Relaxed structures from a DFT study of interstitial O near the interface of amorphous Al2O3 on amorphous InGa3Zn2O8

They can include metastable forms and reference structures, such as a clean host or a free molecule. Learned potentials proposed many of the starting structures, and made any amorphous part.

A periodic cell (Al104Ga60In20O317Zn40, charge +1, net moment 1 μB), relaxed in HSE06:
541
Lattice="11 11 0 -11 11 0 0 0 25.3497" pbc="T T T"
Ga -2.777 14.914 0.062
Ga -2.612 3.904 0.218
O 7.865 9.348 0.213
O -3.186 9.385 0.219
O 0.235 9.864 0.221
In 2.665 14.974 0.247
O 0.265 20.848 0.271
In 2.51 3.884 0.421
Zn -3.827 11.251 0.543
Zn 3.54 11.698 0.644
O -5.364 7.185 0.737
O 5.578 7.209 0.668
Zn 7.585 11.294 0.705
Zn -7.407 11.662 0.67
Ga -1.458 9.023 0.939
Ga -5.472 16.279 0.929
Ga -1.435 20.037 0.934
Ga 3.406 7.338 0.965
Ga 5.58 16.256 0.962
Ga 3.408 18.339 1.004
O 3.673 5.467 1.101
O 3.708 16.476 1.127
O -2.06 5.433 1.163
In -0.024 6.154 1.229
O 1.493 7.712 1.161
O -5.128 14.217 1.17
O 5.692 14.162 1.183
O -2.155 16.274 1.205
O 1.468 18.642 1.183
In -0.124 17.123 1.292
O -1.939 13.799 1.519
O -2.03 2.805 1.599
O 0.346 0.954 1.728
Zn -0.074 2.843 1.661
O -7.724 10.087 1.728
O 0.317 11.85 1.741
O -2.198 12.538 1.673
O -7.981 13.292 1.665
O 2.701 13.434 1.718
O 3.237 10.197 1.762
Zn 0.596 13.727 1.753
Zn -9.572 9.655 1.882
Zn 1.383 9.761 1.864
O 8.988 10.506 2.138
O 6.308 11.359 2.179
O 0.77 4.445 2.324
O -1.107 7.687 2.321
O -1.954 10.225 2.313
O -4.707 11.402 2.266
O -1.179 18.722 2.325
Ga 6.084 13.104 2.595
Ga -4.853 13.181 2.643
O 0.246 15.389 2.625
O 3.898 7.851 2.732
O -5.013 5.492 2.796
Zn -2.682 6.393 2.793
O -7.079 7.802 2.751
O -5.019 16.574 2.768
Zn -2.844 17.309 2.791
O -3.751 7.967 3.14
O 7.23 8.004 3.067
Ga 10.292 11.355 3.134
Ga -0.778 11.329 3.18
Zn -2.289 3.658 3.274
Ga -5.392 7.28 3.315
Ga 5.577 7.355 3.327
Ga -7.15 9.88 3.448
Zn -1.793 14.724 3.387
Ga 3.821 9.886 3.456
In -3.701 9.984 3.493
In 7.285 10.003 3.469
Ga -8.125 13.03 3.453
Ga 2.87 13.044 3.534
O 0.408 9.814 3.623
O 0.36 20.794 3.578
O 4.671 13.549 3.835
O -3.514 13.628 3.807
O 0.948 6.712 3.905
Ga -0.291 8.072 3.945
O 7.285 13.452 3.941
O -6.29 13.576 3.85
Zn -6.196 15.622 3.918
Zn 4.758 15.594 3.927
O 0.941 17.711 3.878
Ga -0.331 19.036 3.959
Ga 1.282 4.81 4.066
O -8.125 11.362 4.119
O 2.882 11.376 4.174
Ga 1.203 15.829 4.17
O -0.983 1.819 4.276
O -2.291 5.21 4.317
Zn 2.787 7.149 4.297
O -0.936 12.897 4.267
Zn 2.796 18.133 4.3
O -5.582 9.723 4.377
O 5.408 9.729 4.357
O -2.249 16.305 4.354
O 1.804 2.964 4.568
O 1.766 13.97 4.619
O 3.116 5.227 4.659
O 3.071 16.207 4.656
O 8.629 10.661 4.94
O -2.345 10.768 4.937
O -8.058 8.922 4.998
O 2.956 8.925 5.022
O -5.909 7.199 5.133
Zn -9.413 10.339 5.094
Zn 1.594 10.338 5.133
Ga -2.712 12.611 5.144
O 5.13 7.222 5.152
Ga 8.312 12.505 5.204
O -0.986 8.04 5.621
Ga -5.593 13.494 5.599
Ga 5.496 13.457 5.559
O -5.095 15.273 5.631
O 5.904 15.262 5.622
O -0.957 19.022 5.652
O 0.521 4.691 5.805
Zn -0.31 2.91 5.877
O 0.52 15.686 5.916
Ga -6.411 8.838 5.954
Ga 4.605 8.851 5.97
O -4.395 12.183 5.979
Zn -0.288 13.873 5.963
O 6.642 12.138 6.093
In -3.188 4.973 6.212
In -3.186 15.99 6.208
Zn 4.796 5.875 6.435
Zn 4.815 16.865 6.43
O -2.25 2.84 6.492
In 2.413 3.888 6.536
O -2.255 13.868 6.5
Zn -0.256 6.35 6.558
In 2.446 14.859 6.569
Zn -0.261 17.348 6.647
In -1.841 9.637 6.689
In 9.12 9.573 6.709
O 0.562 10.299 6.71
O 4.063 13.447 6.738
O 0.595 21.312 6.696
O -6.997 13.451 6.764
O -6.473 10.447 6.956
O 4.545 10.44 6.983
O -3.878 9.232 7.198
O 7.099 9.172 7.229
Ga -4.702 10.856 7.273
Ga 6.314 10.815 7.38
O 0.953 2.481 7.457
O -1.795 5.705 7.46
O 1.315 7.07 7.487
O 0.98 13.45 7.492
O -1.832 16.739 7.497
O 1.338 18.082 7.492
O 3.61 5.099 7.741
O -4.675 6.032 7.65
O 3.637 16.1 7.747
O -4.694 17.008 7.668
O 4.221 8.05 7.785
O -6.763 8.058 7.762
Ga 0.849 8.757 7.802
Zn -9.488 11.613 7.775
Zn 1.5 11.569 7.823
Ga 0.869 19.775 7.786
O -2.076 11.299 8.086
O 8.871 11.258 8.087
O -0.891 8.873 8.491
Ga -6.551 12.933 8.468
Ga 4.462 12.931 8.453
In -2.936 13.22 8.494
In 8.054 13.214 8.484
O -0.874 19.865 8.485
Ga -7.121 9.8 8.65
O -4.858 12.175 8.623
Zn 2.873 6.707 8.704
Ga 3.873 9.792 8.665
O 6.142 12.17 8.69
Zn 2.893 17.72 8.711
In 6.184 7.827 8.784
In -4.801 7.856 8.754
O -8.941 9.538 8.909
O 2.041 9.563 8.898
O -7.833 11.741 8.898
O 3.183 11.742 8.91
O -3.866 3.997 9.043
Ga -5.529 15.839 8.972
Ga 5.466 15.851 8.952
O -3.865 14.986 9.095
Ga 0.376 2.747 9.234
Zn -2.203 5.128 9.232
Ga 0.39 13.74 9.266
Zn -2.212 16.127 9.263
O -1.35 3.215 9.53
O -1.336 14.217 9.536
O -5.521 9.707 9.624
O 5.491 9.706 9.622
O 0.271 0.878 9.706
O 0.282 11.878 9.743
O -6.498 14.309 9.666
O 4.508 14.311 9.655
O 1.617 3.967 9.842
Ga -1.381 10.94 9.795
Ga 9.612 10.938 9.79
O 1.634 14.967 9.848
Ga -1.506 7.926 9.932
Ga -1.495 18.92 9.929
O -6.134 6.315 9.959
O 4.868 6.303 9.977
O -3.223 7.334 9.971
O -3.213 18.324 9.983
O -0.944 6.247 10.371
Zn -9.059 11.058 10.377
Zn 1.966 11.076 10.404
O -0.924 17.247 10.374
Zn -4.691 11.237 10.541
O 2.102 6.938 10.632
Zn 6.305 11.242 10.568
O -2.778 12.006 10.559
O 8.228 12.004 10.565
O 2.125 17.934 10.641
Ga 3.087 3.364 10.838
Ga 3.107 14.36 10.839
O -1.2 9.484 11.006
O -1.194 20.481 11
In 0.739 5.427 11.171
In 0.756 16.427 11.174
O -8.014 9.811 11.357
O 2.998 9.8 11.358
O -8.547 12.774 11.539
O 2.463 12.778 11.552
In -1.858 2.585 11.673
Zn -3.147 6.314 11.744
In -1.855 13.585 11.676
Ga 4.457 6.369 11.78
Zn -3.142 17.318 11.758
Ga 4.454 17.373 11.764
Ga 2.209 8.284 11.921
Ga 2.214 19.29 11.921
O -0.023 3.549 11.987
O -0.015 14.546 11.986
O 3.578 15.677 12.049
O 3.566 4.677 12.05
O -5.655 12.023 12.051
O 5.339 12.017 12.074
O -2.783 4.452 12.153
O -2.774 15.456 12.156
O -4.908 6.905 12.416
O 6.094 6.907 12.425
Zn -7.293 11.155 12.54
Zn 3.714 11.132 12.566
O -0.682 1.101 12.841
Ga 1.102 1.558 12.837
O -0.678 12.105 12.848
Ga 1.107 12.559 12.845
Ga -1.133 9.098 12.86
Ga -1.129 20.098 12.855
O 3.509 7.463 12.992
O -2.488 7.842 12.967
O 0.643 8.323 13.011
O 3.513 18.465 12.988
O -2.488 18.847 12.972
O 0.646 19.322 13.009
O 0.625 5.647 13.287
O 0.635 16.644 13.288
Ga -4.797 12.859 13.405
Ga 6.202 12.858 13.423
Ga -4.246 8.238 13.546
O -8.999 11.085 13.531
O 2.002 11.082 13.539
Ga 6.755 8.241 13.556
O -2.954 13.109 13.617
O 8.045 13.106 13.62
Al 0.068 4.055 13.704
O -4.991 14.667 13.679
O 6.01 14.666 13.685
Al 0.071 15.054 13.702
Al -3.165 4.087 13.839
Zn 4.137 4.146 13.781
O -4.423 10.031 13.784
O 6.57 10.032 13.792
Al -3.163 15.085 13.84
Zn 4.139 15.147 13.785
O 1.305 2.864 14.08
O 1.308 13.866 14.087
Al 0.716 7.051 14.289
Al 0.722 18.051 14.287
O -1.268 10.026 14.441
O 9.734 10.026 14.437
O -1.443 4.025 14.606
Ga -1.534 11.946 14.593
Ga 9.461 11.944 14.589
O -1.438 15.028 14.606
O -3.479 5.603 14.802
Al -7.236 7.494 14.829
Al 3.761 7.495 14.84
O -3.478 16.601 14.802
O 4.234 5.707 15.033
O 4.234 16.707 15.034
O -5.204 7.613 15.097
O 5.798 7.612 15.104
O -7.603 9.297 15.091
O 3.399 9.3 15.098
O -5.464 12.359 15.11
O 5.534 12.358 15.126
Al -8.96 10.477 15.158
Al 2.043 10.48 15.172
O 2.112 6.778 15.269
O -0.649 7.282 15.343
Al -4.5 10.843 15.315
Al 6.497 10.84 15.327
O 2.116 17.782 15.271
O -0.646 18.281 15.335
O 3.327 3.431 15.504
O 3.328 14.433 15.513
Al -5.094 5.79 15.633
Al -5.094 16.791 15.635
Al -2.206 17.494 15.744
Al -2.211 6.496 15.751
O -0.432 1.903 15.893
Al 1.478 2.515 15.852
Al 2.586 5.124 15.893
Al -1.016 8.998 15.948
O -2.91 11.379 15.909
O 8.091 11.372 15.91
O -0.43 12.907 15.899
Al 1.484 13.521 15.86
Al 2.588 16.128 15.899
Al -1.013 19.995 15.942
O 0.711 9.661 16.046
O -8.679 11.965 16.047
O 0.713 20.654 16.04
O 0.891 4.279 16.122
O -2.7 8.223 16.094
O 2.328 11.971 16.056
O 0.894 15.283 16.13
O -2.695 19.22 16.092
Al -6.169 13.699 16.163
Al 4.827 13.697 16.178
Al -1.123 3.564 16.399
Al -1.116 14.572 16.4
O -5.224 9.809 16.517
O 5.776 9.801 16.526
O -5.132 15.125 16.485
O 5.866 15.124 16.485
Al -4.374 8.218 16.736
Al 6.635 8.216 16.741
Al -6.889 9.363 16.728
Al 4.11 9.36 16.742
O -1.953 5.176 16.938
O -1.946 16.183 16.938
O -2.834 2.866 16.956
O 4.102 7.649 17.009
O -6.884 7.655 17.013
O -2.831 13.874 16.952
O -4.248 6.377 17.175
O -4.241 17.375 17.177
Al -3.614 4.41 17.363
Al -3.609 15.42 17.362
Al -2.942 12.216 17.474
Al 8.059 12.206 17.477
O 2.711 5.312 17.633
O -8.044 10.202 17.634
O 2.948 10.204 17.636
O 2.719 16.317 17.639
O -6.606 12.94 17.651
O 4.399 12.945 17.673
O 1.629 2.527 17.811
Al 1.201 9.627 17.78
O 1.634 13.535 17.821
Al 1.207 20.62 17.771
Al -8.233 12.027 17.915
Al 2.772 12.03 17.93
O -0.732 9.117 18.1
O -0.722 20.106 18.101
O -0.606 3.459 18.218
Al 1.249 4.347 18.222
Al 2.946 6.985 18.157
O 1.483 7.962 18.234
O -0.606 14.464 18.221
Al 1.257 15.352 18.23
Al 2.962 17.989 18.162
O 1.497 18.962 18.239
O -4.372 11.621 18.328
O 6.631 11.612 18.327
O -4.079 8.54 18.463
O 6.936 8.536 18.466
O -1.552 11.817 18.488
O 9.456 11.807 18.483
Al 0.017 1.799 18.552
O 0.199 5.742 18.559
O -10.021 11.191 18.602
O 0.971 11.206 18.602
Al 0.016 12.81 18.56
O 0.204 16.744 18.56
Al -1.443 5.063 18.945
Al -3.665 6.839 18.927
Al -0.166 7.436 18.941
Al -3.655 17.837 18.933
Al -1.433 16.062 18.954
Al -0.152 18.436 18.95
O -3.412 4.783 19.082
O -1.923 6.868 19.076
O -3.398 15.783 19.085
O -1.912 17.865 19.105
Al 5.234 12.539 19.215
Al -5.777 12.552 19.194
Al -1.46 10.245 19.335
Al 9.553 10.238 19.338
Al -4.533 10.071 19.374
Al 6.471 10.061 19.386
O 4.813 9.354 19.64
O -6.18 9.361 19.665
O -7.498 11.931 19.658
O 3.507 11.915 19.671
O 3.542 6.817 19.791
O 3.558 17.82 19.795
O 1.932 4.261 20.031
O 6.036 6.443 20.071
O -4.936 6.454 20.109
O -4.971 13.927 20.1
O 6.063 13.903 20.131
O 1.932 15.273 20.051
O -2.956 10.062 20.22
O 8.059 10.069 20.22
O 0.544 1.872 20.27
O 0.545 12.891 20.28
Al -9.942 11.131 20.487
Al 1.048 11.146 20.485
Al -4.785 15.707 20.49
Al 6.247 15.7 20.509
Al 4.988 7.833 20.632
O -8.805 9.741 20.608
O 2.158 9.738 20.573
O -5.181 11.478 20.624
O 5.837 11.454 20.622
O -1.134 4.705 20.667
O 0.262 7.488 20.663
Al -6.004 7.838 20.651
Al 3.838 10.434 20.672
Al -7.138 10.475 20.669
O -1.093 15.685 20.677
O 0.301 18.482 20.668
Al 3.003 5.485 20.788
O -0.495 10.316 20.773
Al 3.019 16.489 20.795
O -0.476 21.291 20.777
Al 1.371 3.052 21.203
Al 1.376 14.062 21.228
O 4.457 15.59 21.349
O 4.428 4.589 21.373
Al -4.363 12.86 21.446
Al 0.127 5.824 21.517
Al 1.799 8.141 21.514
Al 6.698 12.803 21.456
Al 0.15 16.826 21.53
Al 1.822 19.138 21.536
O 6.34 8.578 21.599
O -4.687 8.604 21.651
O 1.884 6.251 21.912
O -7.325 8.201 21.901
O 3.661 8.265 21.86
Al -3.306 9.564 21.884
Al 7.69 9.572 21.882
O -2.693 13.36 21.948
O 1.904 17.241 21.94
O -3.735 4.862 22.038
O 8.358 13.34 21.97
O -3.75 15.897 21.996
Al -2.033 4.22 22.142
Al -2.059 15.257 22.117
O -8.269 13.436 22.225
O 2.759 13.433 22.222
O -9.927 11.363 22.29
O 1.075 11.363 22.286
O 0.49 3.981 22.382
O 0.539 14.988 22.447
O -7.009 10.947 22.479
O 3.987 10.943 22.47
Al -0.311 10.144 22.578
Al 4.242 14.331 22.562
Al -6.827 14.371 22.63
Al -0.297 21.146 22.594
O -1.83 9.03 22.71
O -1.149 17.051 22.728
O -1.829 20.054 22.724
O -1.144 6.013 22.758
O 7.202 11.099 22.848
O -5.341 13.432 22.817
O 5.724 13.408 22.818
O -3.804 11.078 22.876
O 0.872 8.792 23.023
Al -8.459 11.82 23.029
Al 2.544 11.816 23.025
O 0.877 19.783 23.047
Al -4.357 5.749 23.445
O 5.035 6.454 23.352
Al -2.506 12.358 23.419
Al -4.405 16.825 23.363
O -5.925 6.384 23.466
Al -1.684 7.452 23.535
Al -6.727 7.898 23.495
Al 4.265 7.978 23.461
Al -5.542 10.78 23.474
Al 5.456 10.853 23.498
Al 8.533 12.356 23.459
Al -1.692 18.469 23.533
O -1.019 11.464 23.835
O -1.672 3.746 23.94
O 10.022 11.46 23.889
O -1.695 14.823 23.897
O -3.353 7.096 24.035
O -3.368 18.114 24.016
Al 0.094 3.943 24.056
O 5.452 9.19 24.125
Al 0.059 14.911 24.101
O -5.576 9.143 24.16
O 4.151 14.492 24.322
O -6.937 14.423 24.403
O 2.945 8.061 24.626
O -8.835 11.543 24.693
O 2.112 11.596 24.688
Al -5.269 13.621 24.724
Al 5.785 13.592 24.744
O -4.412 15.635 24.737
O 2.938 18.994 24.65
O -4.301 4.559 24.838
Al 1.099 8.375 24.769
O -3.445 13.046 24.781
Al 1.095 19.338 24.788
O -5.726 11.814 24.932
O 5.121 11.894 24.89
O 7.574 12.895 24.863
O 0.966 5.133 24.999
O -0.697 7.674 24.991
Al -4.363 8.18 25.042
Al 6.631 8.214 25.029
O -0.695 18.635 25.003
O 0.566 2.573 25.069
O 0.439 13.526 25.102
O 0.933 16.056 25.132
Al 0.441 0.723 25.214
Al 0.363 11.698 25.174
